Relaxed structures from a DFT study of perovskite SrTiO3 with 1 La for Sr and 1 Al for Ti in 4 formula units; lowest arrangement found, (001) film clamped to the lattice of SrRuO3

They can include metastable forms, forms that only their symmetry keeps from distorting, and reference structures, such as a clean host or a free molecule. Many lattices were held, and may come from another functional. Learned potentials proposed many of the starting structures, and made any amorphous part.

A crystal, started in the perovskite structure (1 Al, 1 La, 12 O, 3 Sr and 3 Ti atoms), relaxed in PBEsol while clamped as a (001) film:
20
Lattice="3.9001 3.9001 0 3.9001 -3.9001 0 -0.0073 0.0227 -7.6792" pbc="T T T"
O 3.892 -1.695 -5.904
O 1.737 0.04 -5.81
Ti 1.932 1.927 -5.789
Ti 5.845 1.929 -5.805
O 6.023 0.028 -5.717
O 3.882 1.737 -5.553
O 5.644 -1.94 -3.867
O 2.136 -1.846 -3.85
La 3.894 -0.055 -3.781
Sr 3.893 3.882 -3.815
O 3.903 1.949 -2.136
O 5.779 0.023 -2.029
O 2.001 -0.004 -1.941
Ti 1.939 1.944 -1.93
Al 5.842 1.95 -1.945
O 3.885 -1.963 -1.81
Sr 3.896 0.013 -0.076
Sr 7.79 0.004 -0.089
O 5.69 1.919 -0.033
O 2.121 2.007 -0.014

A crystal, started in the perovskite structure (1 Al, 1 La, 12 O, 3 Sr and 3 Ti atoms), relaxed in r2SCAN+rVV10 while clamped as a (001) film:
20
Lattice="3.9096 3.9096 0 3.9096 -3.9096 0 -0.0061 0.017 -7.6833" pbc="T T T"
O 3.905 -1.752 -5.89
O 1.789 0.03 -5.814
Ti 1.936 1.939 -5.794
Ti 5.854 1.94 -5.811
O 6 0.018 -5.717
O 3.895 1.774 -5.589
O 5.695 -1.962 -3.869
O 2.112 -1.863 -3.848
La 3.897 -0.041 -3.784
Sr 3.901 3.897 -3.817
O 3.917 1.95 -2.109
O 5.801 0.023 -2.026
Ti 5.852 -1.96 -1.93
O 1.999 -0.008 -1.937
Al 5.856 1.954 -1.944
O 3.893 -1.962 -1.836
Sr 3.903 0.01 -0.07
Sr 7.809 0.004 -0.088
O 5.73 1.92 -0.037
O 2.101 2.01 -0.015

A crystal, started in the perovskite structure (1 Al, 1 La, 12 O, 3 Sr and 3 Ti atoms), relaxed in LDA while clamped as a (001) film:
20
Lattice="3.8642 3.8642 0 3.8642 -3.8642 0 -0.0072 0.0271 -7.6151" pbc="T T T"
O 3.858 -1.688 -5.865
O 1.726 0.032 -5.753
Ti 5.785 1.935 -5.758
O 5.969 0.02 -5.676
Ti 1.915 1.934 -5.742
O 3.849 1.717 -5.506
O 5.59 -1.921 -3.834
O 2.119 -1.845 -3.818
La 3.854 -0.043 -3.751
Sr 3.856 3.856 -3.783
O 3.869 1.932 -2.122
O 5.729 0.022 -2.001
Ti 5.785 -1.933 -1.913
O 1.982 -0.007 -1.93
Al 5.788 1.934 -1.927
O 3.848 -1.945 -1.788
Sr 3.854 -3.852 -0.085
Sr 3.857 0.019 -0.074
O 5.631 1.903 -0.035
O 2.112 1.975 -0.014
